Relaxed structures: P63/mmc AuSn(10-10) on P-3m1 BaMg2P2(10-11)

3 cells of AuSn(10-10) on 2 of BaMg2P2(10-11), with [1-210] along [1-210]; the film is strained by +1.0% and +0.4% in the plane and −0.9% along its normal. The learned potential PET-MAD placed the film on the substrate, for up to three pairs of terminations. DFT then relaxed up to 6 Å on each side of the interface, with the rest of the substrate held and the rest of the film rigid, and the same atoms of each slab alone.

The interface (24 Au, 14 Ba, 28 Mg, 28 P and 24 Sn atoms), relaxed in r2SCAN+rVV10:
118
Lattice="4.35 0 0 0 16.9263 0 0 0 50.4" pbc="T T F"
Mg 0.001 3.185 6.814
Mg 2.176 11.648 6.814
P 2.177 4.409 7.208
P 0.002 12.872 7.208
Ba 0.003 6.896 7.316
Ba 2.178 15.359 7.316
P 0 0.82 7.657
P 2.175 9.283 7.657
Mg 2.177 1.991 8.481
Mg 0.001 10.454 8.481
Mg 2.175 4.851 9.795
Mg 0 13.314 9.795
P 4.349 6.1 10.549
P 2.175 14.563 10.549
Ba 0 0.071 10.8
Ba 2.175 8.535 10.8
P 2.174 2.526 11.014
P 4.349 10.989 11.014
Mg 0 3.758 11.758
Mg 2.175 12.221 11.758
Mg 0 6.539 13.181
Mg 2.175 15.002 13.181
P 2.175 7.778 13.967
P 0 16.241 13.967
Ba 2.175 1.755 14.156
Ba 0 10.219 14.156
P 0 4.196 14.345
P 2.175 12.66 14.345
Mg 2.175 5.435 15.132
Mg 0 13.898 15.132
Mg 2.175 8.216 16.554
Mg 0 16.679 16.554
P 2.175 0.991 17.341
P 0 9.455 17.341
Ba 0 3.432 17.53
Ba 2.175 11.896 17.53
P 2.175 5.873 17.719
P 0 14.336 17.719
Mg 0 7.112 18.505
Mg 2.175 15.575 18.505
Mg 2.175 1.43 19.927
Mg 0 9.893 19.927
P 0 2.668 20.714
P 2.175 11.131 20.714
Ba 2.175 5.109 20.903
Ba 0 13.572 20.903
P 0 7.55 21.092
P 2.175 16.013 21.092
Mg 0 0.326 21.879
Mg 2.175 8.789 21.879
Mg 0 3.107 23.301
Mg 2.175 11.57 23.301
P 0 12.764 24.023
P 2.175 4.37 24.102
Ba 2.173 15.255 24.189
Ba 0.001 6.807 24.347
P 4.347 0.764 24.426
P 2.177 9.217 24.546
Mg 2.171 1.992 25.216
Mg 0.002 10.437 25.228
Mg 4.349 13.344 26.521
Mg 2.171 4.73 26.721
P 2.171 14.549 27.226
P 0.003 6.021 27.518
Ba 4.336 16.849 27.547
P 2.157 2.385 27.777
P 0.004 11.038 27.836
Ba 2.18 8.535 28.109
Mg 2.183 12.471 28.556
Mg 4.329 3.369 28.676
Sn 0.038 5.923 30.141
Sn 0.025 11.178 30.477
Sn 0.062 0.147 30.876
Au 2.237 4.217 30.914
Au 2.206 12.727 31.33
Au 2.208 7.053 31.44
Au 2.199 9.822 31.6
Au 2.228 15.523 31.676
Au 2.239 1.584 31.843
Sn 0.063 3.132 32.535
Sn 0.043 14.071 32.624
Sn 0.027 8.411 32.715
Sn 2.208 5.739 33.955
Sn 2.209 11.326 34.014
Sn 2.208 0.061 34.147
Au 0.033 4.284 35.102
Au 0.035 1.499 35.226
Au 0.034 7.102 35.244
Au 0.034 9.926 35.181
Au 0.033 12.753 35.157
Au 0.034 15.547 35.168
Sn 2.209 2.878 36.388
Sn 2.209 8.52 36.388
Sn 2.209 14.162 36.388
Sn 0.034 0.057 37.653
Sn 0.034 5.699 37.653
Sn 0.034 11.341 37.653
Au 2.209 1.468 38.88
Au 2.209 4.288 38.88
Au 2.209 7.11 38.88
Au 2.209 9.93 38.88
Au 2.209 12.752 38.88
Au 2.209 15.572 38.88
Sn 0.035 2.879 40.01
Sn 0.035 8.521 40.01
Sn 0.035 14.163 40.01
Sn 2.228 0.057 41.414
Sn 2.228 5.699 41.414
Sn 2.228 11.341 41.414
Au 0.053 1.457 42.491
Au 0.054 4.296 42.496
Au 0.053 7.099 42.491
Au 0.054 9.938 42.496
Au 0.053 12.741 42.491
Au 0.054 15.58 42.496
Sn 2.229 2.877 43.617
Sn 2.229 8.519 43.617
Sn 2.229 14.161 43.617

The strained slab of P63/mmc AuSn(10-10) alone (24 Au and 24 Sn atoms), relaxed in r2SCAN+rVV10:
48
Lattice="4.35 0 0 0 16.9263 0 0 0 26.88" pbc="T T F"
Sn 0.038 0.065 6.802
Sn 0.038 5.707 6.802
Sn 0.038 11.349 6.802
Au 2.214 1.478 7.971
Au 2.213 4.294 7.973
Au 2.214 7.12 7.971
Au 2.213 9.936 7.973
Au 2.214 12.762 7.971
Au 2.213 15.578 7.973
Sn 0.038 2.886 9.02
Sn 0.038 8.528 9.02
Sn 0.038 14.17 9.02
Sn 2.207 0.066 10.459
Sn 2.207 5.708 10.459
Sn 2.207 11.35 10.459
Au 0.032 1.492 11.591
Au 0.032 4.28 11.591
Au 0.032 7.134 11.591
Au 0.032 9.922 11.591
Au 0.032 12.776 11.591
Au 0.032 15.564 11.591
Sn 2.206 2.887 12.797
Sn 2.206 8.529 12.797
Sn 2.206 14.171 12.797
Sn 0.031 0.066 14.062
Sn 0.031 5.708 14.062
Sn 0.031 11.35 14.062
Au 2.206 1.477 15.289
Au 2.206 4.297 15.289
Au 2.206 7.119 15.289
Au 2.206 9.939 15.289
Au 2.206 12.761 15.289
Au 2.206 15.581 15.289
Sn 0.032 2.888 16.418
Sn 0.032 8.53 16.418
Sn 0.032 14.172 16.418
Sn 2.225 0.066 17.823
Sn 2.225 5.708 17.823
Sn 2.225 11.35 17.823
Au 0.05 1.465 18.9
Au 0.051 4.305 18.905
Au 0.05 7.108 18.9
Au 0.051 9.947 18.905
Au 0.05 12.75 18.9
Au 0.051 15.589 18.905
Sn 2.226 2.886 20.025
Sn 2.226 8.528 20.025
Sn 2.226 14.17 20.025
